Relaxed structures: Cmc21 Rb2Se3(110) on Fd-3m Si(111)

1 cell of Rb2Se3(110) on 4 of Si(111), with [1-10] along [1-21]; the film is strained by −0.3% and −2.5% in the plane and +1.0% along its normal. The learned potential PET-MAD placed the film on the substrate, for up to three pairs of terminations. DFT then relaxed up to 6 Å on each side of the interface, with the rest of the substrate held and the rest of the film rigid, and the same atoms of each slab alone.

The interface (4 H, 16 Rb, 24 Se and 64 Si atoms), relaxed in r2SCAN+rVV10:
108
Lattice="0 6.6516 0 -7.6806 0 0 0 0 64" pbc="T T F"
H -7.669 0.006 6.533
H -3.829 0.006 6.533
H -5.749 3.332 6.533
H -1.909 3.332 6.533
Si -7.672 0.004 8.027
Si -3.832 0.004 8.027
Si -5.752 3.33 8.027
Si -1.912 3.33 8.027
Si -5.753 1.111 8.783
Si -1.913 1.111 8.783
Si -7.673 4.437 8.783
Si -3.833 4.437 8.783
Si -5.751 1.112 11.132
Si -1.911 1.112 11.132
Si -7.671 4.438 11.132
Si -3.831 4.438 11.132
Si -7.671 2.22 11.911
Si -3.831 2.22 11.911
Si -5.751 5.546 11.911
Si -1.911 5.546 11.911
Si -3.84 2.217 14.258
Si 0 2.217 14.258
Si -5.76 5.543 14.258
Si -1.92 5.543 14.258
Si -3.84 0 15.042
Si 0 0 15.042
Si -5.76 3.326 15.042
Si -1.92 3.326 15.042
Si -3.84 0 17.393
Si 0 0 17.393
Si -5.76 3.326 17.393
Si -1.92 3.326 17.393
Si -5.76 1.109 18.177
Si -1.92 1.109 18.177
Si -3.84 4.434 18.177
Si 0 4.434 18.177
Si -5.76 1.109 20.529
Si -1.92 1.109 20.529
Si -3.84 4.434 20.529
Si 0 4.434 20.529
Si -3.84 2.217 21.313
Si 0 2.217 21.313
Si -5.76 5.543 21.313
Si -1.92 5.543 21.313
Si -3.84 2.217 23.665
Si 0 2.217 23.665
Si -5.76 5.543 23.665
Si -1.92 5.543 23.665
Si -3.84 0 24.449
Si 0 0 24.449
Si -5.76 3.326 24.449
Si -1.92 3.326 24.449
Si -3.757 0.031 26.763
Si -5.749 3.362 26.79
Si -1.903 3.359 26.808
Si -7.534 0.032 26.872
Si -1.827 1.109 27.517
Si -7.662 4.446 27.636
Si -3.843 4.488 27.551
Si -5.547 1.21 27.715
Si -2.145 0.939 29.831
Si -4.314 1.92 29.841
Si -4.149 4.312 29.885
Si -0.083 4.215 29.984
Si -6.209 0.785 30.459
Si -2.093 5.319 30.559
Si -0.366 2.07 30.92
Si -5.968 5.221 31.128
Se -2.046 5.903 32.843
Rb -3.187 2.603 33.008
Se -0.581 4.438 34.169
Rb -5.043 5.708 34.702
Se -5.937 2.392 34.932
Rb -1.038 0.713 36.032
Se -2.058 4.022 35.991
Se -4.504 1.77 36.756
Se -5.854 0.219 37.985
Rb -7.032 3.572 38.118
Rb -3.193 4.932 39.106
Se -2.004 1.639 39.247
Se -0.643 0.093 40.464
Rb -4.891 1.127 41.179
Se -5.837 4.51 41.335
Se -2.03 6.1 42.299
Rb -1.049 2.822 42.439
Se -4.46 3.837 43.172
Se -5.854 2.314 44.377
Rb -7.032 5.667 44.51
Rb -3.193 0.376 45.499
Se -2.004 3.734 45.639
Se -0.643 2.189 46.856
Rb -4.891 3.223 47.571
Se -5.837 6.605 47.727
Se -2.03 1.543 48.691
Rb -1.049 4.917 48.831
Se -4.46 5.933 49.564
Se -5.854 4.41 50.769
Rb -7.032 1.111 50.902
Rb -3.193 2.471 51.891
Se -2.004 5.83 52.031
Se -0.637 4.285 53.256
Se -5.887 2.001 54.043
Rb -4.906 5.291 54.008
Se -2.003 3.694 55.126
Rb -1.147 0.4 55.205
Se -4.601 1.363 55.946
Rb -6.866 3.465 57.192
Se -6.077 0.123 57.32

The strained slab of Cmc21 Rb2Se3(110) alone (16 Rb and 24 Se atoms), relaxed in r2SCAN+rVV10:
40
Lattice="0 6.6516 0 -7.6806 0 0 0 0 38.4" pbc="T T F"
Se -1.972 5.99 6.929
Rb -2.836 2.643 7.041
Se -0.534 4.694 8.29
Rb -4.777 5.714 9.003
Se -5.649 2.417 9.11
Rb -0.852 0.797 10.21
Se -1.854 4.093 10.175
Se -4.253 1.797 10.954
Se -5.641 0.277 12.18
Rb -6.819 3.63 12.313
Rb -2.981 4.99 13.302
Se -1.791 1.697 13.443
Se -0.43 0.152 14.659
Rb -4.678 1.186 15.374
Se -5.624 4.569 15.531
Se -1.818 6.158 16.495
Rb -0.837 2.88 16.634
Se -4.248 3.896 17.367
Se -5.641 2.373 18.572
Rb -6.819 5.725 18.705
Rb -2.981 0.434 19.694
Se -1.791 3.793 19.835
Se -0.43 2.247 21.051
Rb -4.678 3.281 21.766
Se -5.624 0.012 21.923
Se -1.818 1.602 22.887
Rb -0.837 4.975 23.026
Se -4.248 5.991 23.759
Se -5.641 4.468 24.965
Rb -6.819 1.169 25.098
Rb -2.981 2.529 26.086
Se -1.791 5.888 26.227
Se -0.425 4.343 27.452
Se -5.674 2.059 28.238
Rb -4.693 5.349 28.204
Se -1.79 3.752 29.322
Rb -0.935 0.458 29.401
Se -4.388 1.421 30.141
Rb -6.654 3.523 31.388
Se -5.864 0.182 31.516
